Relaxed structures from a DFT study of a stack of Al2O3 on Ge(001)

They can include metastable forms and reference structures, such as a clean host or a free molecule. Learned potentials proposed many of the starting structures, and made any amorphous part.

A periodic cell (Al52Ge96H4O90), relaxed in r2SCAN:
242
Lattice="11.3521 0 0 0 11.3521 0 0.9681 0.4424 29.8057" pbc="T T T"
O 8.521 8.749 0.081
Ge 5.017 10.574 0.42
Ge 2.06 1.958 0.523
Ge 4.396 4.232 0.481
Ge 7.478 1.425 0.684
Ge 10.594 4.882 0.73
Ge 1.076 6.543 0.811
Ge 7.46 7.446 0.829
Ge 9.878 9.71 0.874
Ge 3.356 0.322 1.893
Ge 5.976 2.938 1.916
Ge 0.298 3.039 1.917
Ge 3.078 5.743 1.956
Ge 5.83 8.802 1.975
Ge 8.849 5.858 2.101
Ge 0.24 8.475 2.072
Ge 8.774 0.069 2.187
Ge 1.756 10.127 3.219
Ge 4.467 7.26 3.333
Ge 10.284 1.56 3.387
Ge 7.34 4.414 3.369
Ge 4.638 1.599 3.501
Ge 1.76 4.31 3.465
Ge 7.335 10.006 3.539
Ge 10.189 7.235 3.623
Ge 0.364 0.141 4.777
Ge 8.801 2.981 4.783
Ge 5.935 5.859 4.781
Ge 3.084 8.689 4.764
Ge 5.984 0.135 4.91
Ge 3.163 2.95 4.905
Ge 0.317 5.751 4.872
Ge 8.771 8.653 4.973
Ge 1.699 7.249 6.24
Ge 4.519 10.058 6.244
Ge 1.734 1.525 6.288
Ge 7.418 1.57 6.275
Ge 4.561 4.433 6.256
Ge 10.217 4.365 6.257
Ge 7.345 7.205 6.306
Ge 10.253 10.112 6.253
Ge 8.841 0.162 7.692
Ge 0.281 2.957 7.673
Ge 5.978 2.997 7.67
Ge 3.131 5.839 7.666
Ge 8.806 5.787 7.677
Ge 0.276 8.652 7.669
Ge 5.936 8.659 7.681
Ge 3.142 11.459 7.696
Ge 4.563 1.552 9.099
Ge 10.24 1.567 9.126
Ge 1.704 4.4 9.085
Ge 7.409 4.379 9.1
Ge 4.534 7.245 9.097
Ge 10.207 7.225 9.108
Ge 1.702 10.057 9.083
Ge 7.386 10.078 9.089
Ge 6.008 0.166 10.537
Ge 3.092 2.94 10.506
Ge 8.805 2.966 10.536
Ge 5.987 5.828 10.461
Ge 11.648 5.815 10.535
Ge 3.098 8.644 10.496
Ge 8.783 8.649 10.526
Ge 11.673 11.492 10.497
Ge 4.561 4.396 11.815
Ge 10.251 4.349 11.948
Ge 4.51 10.082 11.867
Ge 10.227 10.115 11.881
Ge 1.686 1.523 12
Ge 7.436 1.564 12.014
Ge 7.348 7.215 11.951
Ge 1.697 7.273 11.968
Ge 3.174 5.779 13.249
Ge 5.933 3.045 13.304
Ge 8.825 5.782 13.321
Ge 5.867 8.671 13.299
Ge 11.622 8.767 13.347
Ge 3.14 11.434 13.388
Ge 8.949 11.515 13.414
Ge 11.553 2.866 13.454
Ge 1.802 4.314 14.634
Ge 7.353 10.091 14.6
Ge 4.65 1.494 14.721
Ge 4.47 7.21 14.749
Ge 10.191 7.308 14.681
Ge 7.449 4.326 14.772
Ge 1.639 10.157 14.913
Ge 10.123 1.629 15.148
Ge 11.763 5.881 15.826
Ge 6.449 0.495 15.978
Ge 6.258 6.061 15.983
Ge 8.556 8.578 16.026
Ge 3.108 2.793 16.098
Ge 2.772 8.361 16.149
Ge 7.927 2.478 16.372
Ge 0.566 0.44 16.564
O 7.465 7.239 16.67
O 1.49 7.059 16.823
H 11.038 5.188 16.994
O 1.768 1.91 17.083
O 6.374 3.138 17.373
O 9.1 9.502 17.377
H 5.941 11.525 17.372
O 3.58 9.126 17.462
O 3.582 3.549 17.641
O 5.772 5.849 17.713
O 8.701 2.322 18.055
O 11.711 10.997 18.082
O 6.473 9.153 18.191
Al 5.245 4.224 18.392
Al 6.597 7.347 18.54
Al 1.839 3.143 18.567
Al 0.991 6.755 18.587
Al 4.78 9.175 18.684
O 1.684 5.084 18.807
Al 7.046 2.409 18.978
O 11.408 3.054 18.977
Al 8.347 9.368 18.985
O 5.773 1.274 19.218
O 1.271 8.323 19.192
O 10.749 6.204 19.328
O 8.136 7.572 19.386
Al 11.696 9.776 19.381
Al 9.864 2.214 19.532
O 5.056 7.675 19.572
O 6.606 3.952 19.727
O 4.362 4.771 19.824
O 10.06 9.16 19.832
O 4.451 10.391 19.924
Al 11.196 4.574 20.031
O 7.701 10.65 20.045
O 2.489 3.003 20.221
Al 6.018 11.289 20.218
O 8.103 1.883 20.346
Al 2.706 4.919 20.332
Al 9.782 7.431 20.325
O 10.258 0.689 20.55
O 9.764 3.733 20.679
O 1.354 10.694 20.694
Al 5.62 4.42 21.134
O 2.954 6.569 21.083
Al 3.092 10.471 21.087
O 1.057 4.96 21.282
Al 4.524 7.492 21.263
Al 8.54 11.658 21.349
Al 8.403 3.114 21.606
Al 11.613 0.436 21.652
O 5.65 6.119 21.697
O 11.165 7.375 21.719
O 8.772 6.967 21.814
Al 2.718 2.384 21.87
Al 1.394 6.609 21.926
O 3.444 0.648 22.017
O 3.508 8.985 22.002
O 6.261 11.519 21.992
O 4.564 3.292 22.06
O 6.241 8.507 22.11
O 0.96 1.891 22.321
O 7.258 4.204 22.341
Al 7.07 6.972 22.282
O 8.812 1.664 22.574
O 8.496 10.331 22.677
Al 4.903 0.597 23.064
Al 10.034 7.096 23.054
Al 6.756 9.862 23.113
O 11.263 10.882 23.155
O 2.571 3.246 23.495
O 1.717 6.698 23.59
Al 4.293 3.455 23.81
Al 3.847 9.06 23.758
O 5.106 10.372 23.868
Al 0.892 2.686 24.049
O 7.392 6.433 23.953
Al 9.752 10.242 23.975
Al 7.11 4.576 24.101
O 10.38 5.777 24.23
O 9.997 8.447 24.179
O 4.825 1.824 24.316
Al 8.86 1.826 24.287
O 10.289 2.886 24.433
O 4.436 7.592 24.384
O 5.303 4.766 24.524
O 7.369 2.752 24.581
O 2.58 10.008 24.639
Al 1.04 10.904 24.558
Al 12.128 5.915 24.725
O 7.135 9.112 24.839
O 9.02 11.56 25.002
O 1.313 1.225 25.052
O 0.871 4.23 25.184
Al 9.932 4.394 25.396
Al 4.901 6.335 25.436
Al 7.644 7.459 25.374
O 11.212 10.059 25.587
O 8.153 4.707 25.678
Al 10.718 8.248 25.943
Al 5.168 1.465 26.059
O 12.017 6.969 26.144
O 6.572 11.725 26.188
Al 7.299 3.236 26.338
Al 6.417 9.966 26.276
O 9.045 7.63 26.414
Al 3.24 10.134 26.364
O 3.718 0.567 26.457
O 6.34 6.876 26.471
O 2.763 3.084 26.657
O 3.77 5.869 26.716
Al 8.389 11.671 26.742
Al 2.119 1.429 26.757
O 5.647 2.978 26.825
O 8.502 2.14 26.933
Al 0.911 3.829 26.961
O 2.754 8.496 26.965
O 4.875 9.59 26.961
O 10.449 4.046 27.053
O 1.691 10.961 27.229
Al 2.144 6.821 27.271
O 7.911 9.952 27.331
Al 11.262 10.564 27.44
O 11.935 2.156 27.493
Al 3.471 4.335 27.609
O 9.98 11.734 27.584
O 10.713 8.897 27.661
Al 10.138 2.267 27.772
O 1.779 5.075 27.869
Al 8.981 8.657 27.949
Al 6.396 6.816 28.278
Al 3.883 8.606 28.434
O 6.241 5.18 28.874
O 8.003 7.448 28.903
H 5.543 10.533 28.871
O 2.611 1.352 28.994
O 2.553 7.315 28.974
Al 2.135 11.032 28.998
O 5.252 7.784 29.072
H 10.976 5.052 29.164
O 11.77 10.789 29.308
O 9.618 2.595 29.441
O 3.958 3.766 29.367
O 3.297 9.911 29.459
O 7.32 0.746 29.666

A periodic cell (Al52Ge96H4O90), relaxed in HSE06:
242
Lattice="11.3521 0 0 0 11.3521 0 0.9681 0.4424 29.8057" pbc="T T T"
O 8.532 8.745 0.081
Ge 5.008 10.564 0.444
Ge 2.056 1.961 0.53
Ge 4.385 4.237 0.485
Ge 7.465 1.427 0.678
Ge 10.599 4.884 0.747
Ge 1.076 6.553 0.812
Ge 7.467 7.454 0.82
Ge 9.877 9.712 0.864
Ge 3.347 0.321 1.903
Ge 5.97 2.942 1.917
Ge 0.307 3.045 1.936
Ge 3.077 5.75 1.96
Ge 5.842 8.801 1.989
Ge 8.846 5.864 2.104
Ge 0.239 8.483 2.074
Ge 8.778 0.077 2.179
Ge 1.754 10.13 3.226
Ge 4.471 7.262 3.339
Ge 10.286 1.563 3.391
Ge 7.337 4.416 3.37
Ge 4.636 1.604 3.505
Ge 1.764 4.321 3.476
Ge 7.344 10.015 3.543
Ge 10.188 7.24 3.624
Ge 0.364 0.142 4.783
Ge 8.801 2.984 4.783
Ge 5.936 5.861 4.786
Ge 3.085 8.692 4.767
Ge 5.986 0.141 4.913
Ge 3.166 2.956 4.913
Ge 0.317 5.759 4.876
Ge 8.775 8.66 4.978
Ge 1.701 7.254 6.245
Ge 4.522 10.062 6.247
Ge 1.735 1.529 6.292
Ge 7.42 1.575 6.279
Ge 4.564 4.436 6.264
Ge 10.217 4.369 6.258
Ge 7.346 7.21 6.308
Ge 10.257 10.116 6.26
Ge 8.842 0.165 7.697
Ge 0.281 2.962 7.677
Ge 5.98 2.999 7.677
Ge 3.132 5.842 7.671
Ge 8.808 5.792 7.68
Ge 0.278 8.654 7.676
Ge 5.937 8.663 7.686
Ge 3.145 11.463 7.699
Ge 4.565 1.555 9.105
Ge 10.24 1.571 9.13
Ge 1.705 4.404 9.09
Ge 7.411 4.383 9.105
Ge 4.535 7.249 9.102
Ge 10.209 7.227 9.114
Ge 1.705 10.06 9.087
Ge 7.388 10.08 9.095
Ge 6.011 0.169 10.544
Ge 3.092 2.942 10.511
Ge 8.806 2.969 10.542
Ge 5.989 5.832 10.465
Ge 11.65 5.818 10.542
Ge 3.098 8.647 10.503
Ge 8.784 8.65 10.533
Ge 11.677 11.497 10.5
Ge 4.563 4.399 11.818
Ge 4.513 10.083 11.872
Ge 10.231 10.118 11.883
Ge 1.687 1.526 12.006
Ge 7.438 1.566 12.022
Ge 10.254 4.35 11.954
Ge 7.35 7.216 11.959
Ge 1.697 7.275 11.977
Ge 5.934 3.049 13.309
Ge 3.174 5.778 13.254
Ge 8.829 5.782 13.328
Ge 5.868 8.67 13.304
Ge 11.623 8.774 13.355
Ge 3.143 11.437 13.391
Ge 8.956 11.518 13.416
Ge 11.551 2.864 13.46
Ge 1.799 4.315 14.64
Ge 7.357 10.096 14.597
Ge 4.647 1.503 14.723
Ge 10.188 7.315 14.687
Ge 7.449 4.328 14.779
Ge 4.472 7.208 14.754
Ge 1.65 10.157 14.919
Ge 10.125 1.625 15.155
Ge 11.769 5.895 15.832
Ge 6.453 0.504 15.97
Ge 6.259 6.063 15.996
Ge 8.548 8.581 16.034
Ge 3.1 2.793 16.107
Ge 2.78 8.359 16.159
Ge 7.927 2.483 16.377
Ge 0.575 0.438 16.564
O 7.455 7.25 16.669
O 1.505 7.063 16.821
H 11.047 5.216 17.011
O 1.765 1.908 17.082
O 6.374 3.14 17.378
O 9.093 9.497 17.382
H 5.949 11.513 17.359
O 3.595 9.116 17.465
O 3.577 3.543 17.645
O 5.785 5.846 17.722
O 8.703 2.332 18.051
O 11.714 10.985 18.072
O 6.478 9.153 18.208
Al 5.25 4.22 18.399
Al 6.6 7.35 18.548
Al 1.84 3.144 18.572
Al 0.988 6.75 18.585
Al 4.785 9.172 18.692
O 1.685 5.084 18.803
Al 7.046 2.399 18.973
O 11.409 3.056 18.978
Al 8.354 9.361 18.991
O 5.794 1.245 19.202
O 1.262 8.317 19.182
O 10.749 6.198 19.327
O 8.142 7.568 19.387
Al 11.698 9.773 19.375
Al 9.863 2.219 19.535
O 5.06 7.673 19.576
O 6.593 3.931 19.735
O 4.362 4.771 19.825
O 10.066 9.152 19.831
O 4.456 10.386 19.929
Al 11.196 4.572 20.027
O 7.715 10.643 20.053
O 2.489 3.005 20.223
Al 6.031 11.274 20.216
O 8.111 1.877 20.337
Al 2.704 4.919 20.328
Al 9.787 7.427 20.327
O 10.268 0.695 20.553
O 9.761 3.732 20.672
O 1.36 10.687 20.691
Al 5.615 4.419 21.136
O 2.949 6.567 21.081
Al 3.098 10.468 21.089
O 1.058 4.956 21.273
Al 4.521 7.487 21.263
Al 8.552 11.658 21.346
Al 11.624 0.432 21.649
Al 8.397 3.113 21.595
O 5.649 6.118 21.696
O 11.16 7.361 21.716
O 8.771 6.97 21.816
Al 2.724 2.384 21.871
Al 1.389 6.599 21.921
O 3.449 0.645 22.012
O 3.513 8.982 22.005
O 6.259 11.506 21.99
O 4.561 3.292 22.061
O 6.242 8.5 22.114
O 0.971 1.884 22.322
O 7.257 4.208 22.331
Al 7.068 6.968 22.282
O 8.809 1.668 22.564
O 8.499 10.333 22.674
Al 4.904 0.587 23.058
Al 10.033 7.092 23.053
Al 6.76 9.86 23.105
O 11.275 10.88 23.152
O 2.576 3.238 23.497
O 1.702 6.687 23.582
Al 4.297 3.446 23.808
Al 3.856 9.056 23.761
O 5.11 10.367 23.865
Al 0.898 2.682 24.046
O 7.388 6.428 23.951
Al 9.761 10.24 23.962
Al 7.107 4.574 24.092
O 10.376 5.776 24.23
O 10.003 8.447 24.172
O 4.827 1.815 24.308
Al 8.867 1.826 24.277
O 10.296 2.883 24.417
O 4.426 7.585 24.393
O 5.3 4.76 24.524
O 7.372 2.751 24.552
O 2.589 10.011 24.638
Al 1.047 10.903 24.559
Al 12.12 5.915 24.724
O 7.131 9.105 24.832
O 1.316 1.224 25.049
O 9.031 11.556 24.981
O 0.867 4.229 25.178
Al 9.932 4.383 25.383
Al 4.895 6.327 25.44
Al 7.633 7.455 25.37
O 11.217 10.055 25.579
O 8.154 4.694 25.659
Al 10.712 8.248 25.932
Al 5.174 1.455 26.051
O 12.016 6.978 26.135
O 6.579 11.717 26.167
Al 7.305 3.219 26.306
Al 6.414 9.964 26.263
O 9.038 7.628 26.402
Al 3.241 10.142 26.363
O 3.715 0.577 26.461
O 6.334 6.871 26.471
O 2.751 3.092 26.676
O 3.761 5.869 26.723
Al 8.396 11.66 26.712
Al 2.113 1.435 26.751
O 5.67 2.955 26.812
O 8.518 2.128 26.882
Al 0.9 3.829 26.954
O 10.442 4.043 27.04
O 2.753 8.505 26.967
O 4.873 9.6 26.952
O 1.687 10.968 27.221
Al 2.137 6.834 27.268
O 7.909 9.952 27.314
Al 11.258 10.561 27.428
O 11.926 2.157 27.48
Al 3.432 4.353 27.626
O 10.698 8.898 27.645
O 9.977 11.729 27.57
Al 10.131 2.261 27.754
O 1.755 5.089 27.863
Al 8.971 8.656 27.931
Al 6.386 6.822 28.279
Al 3.875 8.613 28.431
O 6.234 5.196 28.893
O 7.994 7.463 28.902
H 5.539 10.508 28.899
O 2.582 1.359 29.015
O 2.543 7.319 28.974
Al 2.127 11.037 28.988
O 5.242 7.791 29.064
H 10.984 5.037 29.182
O 11.765 10.775 29.294
O 9.581 2.587 29.411
O 3.943 3.774 29.377
O 3.289 9.92 29.448
O 7.294 0.746 29.701
